Orthorhombic BeCu2GeS4 from first principles

This crystal was modelled from BeAg2GeS4 (I-4; itself a constructed crystal) by replacing Ag by Cu, then rearranging the Be and Cu atoms into a pattern of space group Aem2.

HSE06: hybrid DFT (VASP), gave the structure
r2SCAN: meta-GGA DFT (VASP), relaxed for itself
SevenNet-0: machine-learned potential, relaxed for itself

Computing times, on virtual CPUs of a shared Intel Xeon server
Method | k-points | One run
HSE06 (VASP) | 2×2×2 | not given
r2SCAN (VASP) | 5×5×4 | not given
r2SCAN+D3(BJ) (GPAW) | 5×5×4 | 14 min on 8 CPUs
TM (VASP) | 5×5×4 | not given
B3PW91 (VASP) | 3×3×2 | not given
SevenNet-0 | n/a | under 1 s on 1 CPU
One run is the wall time to compute the 16-atom cell from scratch, at fixed geometry with those k-points, plus any analysis of its bands, orbitals and charges, which differs between methods. Semilocal runs correct the energies, forces and stresses of HSE06 (VASP) for a coarse k-mesh, and a single run's time leaves them out.

The formation energy's elemental references include the S8 molecule. Optical values are for the mean permittivity over polarisations, from direct transitions, broadened by 0.1 eV or more, and lack excitons, local fields and phonons. They have a k-mesh of their own (8×8×6), which can leave them a few per cent off. For HSE06 they come from its own bands, often on a coarser mesh. The onset of absorption is not the band gap. In tests on known crystals, it was typically 23% too low in PBEsol and 8% too low in r2SCAN, but 9% too high with the hybrid HSE06. The HSE06 k-mesh is coarse, which can put its gap about 0.1 eV off.

Method | Band gap (eV) | Formation energy (eV/atom) | Volume per atom (Å³) | Onset of strong absorption (10 per μm), in eV
HSE06 | 2.01 | −0.613 | 17.38 | 3.09
r2SCAN | 0.92 | −0.619 | 17.20 | 1.94
SevenNet-0 | n/a | −0.513 | 17.59 | n/a

In HSE06 the gap is nearly direct in this ordered cell; the valence edge is mainly Cu d and S p; the conduction edge is mainly S p and Ge s.

At 0 K, SevenNet-0 finds no imaginary vibration in a supercell of 64 atoms. In HSE06 another ordering, of space group C2, lies 17 meV/atom lower.

The crystal is orthorhombic (Aem2). Its primitive cell in fractional coordinates:
a, b, c = 6.295, 6.295, 7.398 Å; α, β, γ = 90°, 90°, 71.56°
Be 0.4935 0.4935 0
Be 0.9935 0.9935 0
Cu 0.001 0.001 0.5
Cu 0.501 0.501 0.5
Cu 0.0003 0.5003 0.2449
Cu 0.5003 0.0003 0.7551
S 0.3592 0.8592 0.0047
S 0.8838 0.3838 0.5093
S 0.8751 0.8864 0.2345
S 0.3751 0.3864 0.7655
S 0.3838 0.8838 0.4907
S 0.8592 0.3592 0.9953
S 0.3864 0.3751 0.2345
S 0.8864 0.8751 0.7655
Ge 0.5007 0.0007 0.2439
Ge 0.0007 0.5007 0.7561